Relaxed point defects in AlAsZn3S3 (R3m)

Each is one defect in a periodic cell, named by the atoms that it adds and removes. Nearby atoms may have rearranged, and its site needn't be the most stable one. Unless it was free, the lattice is the bulk crystal's, which may come from another functional.

One S vacancy (Al8As8S23Zn24), relaxed in r2SCAN:
63
Lattice="1.9376 -10.0681 0 -9.688 -3.356 0 1.9376 -14.5428 -12.5733" pbc="T T T"
Al 1.978 -21.248 -12.552
Al -3.947 -24.575 -12.495
Al -5.799 -21.298 -12.538
As -3.868 -20.134 -11.752
As 0.004 -20.132 -11.78
As -1.959 -16.763 -11.755
As 1.938 -16.785 -11.77
As -1.956 -23.486 -11.744
As 1.925 -23.492 -11.743
As -5.83 -16.773 -11.736
As -5.866 -23.467 -11.538
Zn -0.321 -20.341 -9.419
Zn 1.958 -16.404 -9.408
Zn -3.885 -20.173 -9.306
Zn -1.944 -16.773 -9.324
Zn -5.826 -16.722 -9.294
Zn -3.934 -13.443 -9.299
Zn 0.018 -13.392 -9.3
Zn -6.148 -23.299 -8.963
S -5.779 -18.985 -8.481
S -1.951 -19.008 -8.489
S -3.868 -15.666 -8.491
S -0.014 -15.65 -8.488
S -7.763 -15.641 -8.487
S -5.836 -12.308 -8.486
S -1.958 -12.346 -8.48
Zn 0.282 -9.107 -6.899
Zn -5.781 -19.06 -6.155
Zn -3.865 -15.669 -6.175
Zn 0.032 -15.727 -6.16
Zn -5.782 -12.286 -6.181
Zn -1.897 -12.304 -6.151
Zn 1.934 -12.346 -6.184
Zn -3.798 -8.94 -6.158
S -7.743 -11.22 -5.457
S 0.03 -11.175 -5.467
S -1.793 -7.908 -5.54
S -3.839 -17.913 -5.413
S -5.801 -14.555 -5.416
S -1.909 -14.563 -5.42
S 1.965 -14.574 -5.403
S -3.846 -11.187 -5.392
Zn -7.754 -11.193 -3.161
Zn 0.003 -11.17 -3.173
Zn -1.878 -7.854 -3.235
Zn -5.808 -14.558 -3.115
Zn -1.926 -14.55 -3.117
Zn -3.895 -11.173 -3.087
Zn -5.8 -7.845 -3.108
Zn 0.013 -4.486 -3.102
S -1.933 -10.064 -2.351
S -3.835 -6.733 -2.372
S -7.748 -13.429 -2.345
S -3.872 -13.428 -2.334
S 0.009 -13.415 -2.336
S -5.844 -10.064 -2.283
S -7.739 -6.728 -2.305
S 0.014 -6.718 -2.321
Al 1.928 -10.053 -0.017
Al -1.953 -10.05 -0.018
Al -3.88 -6.721 -0.038
Al -5.832 -3.351 -0.004
Al -1.965 -3.335 -0.004
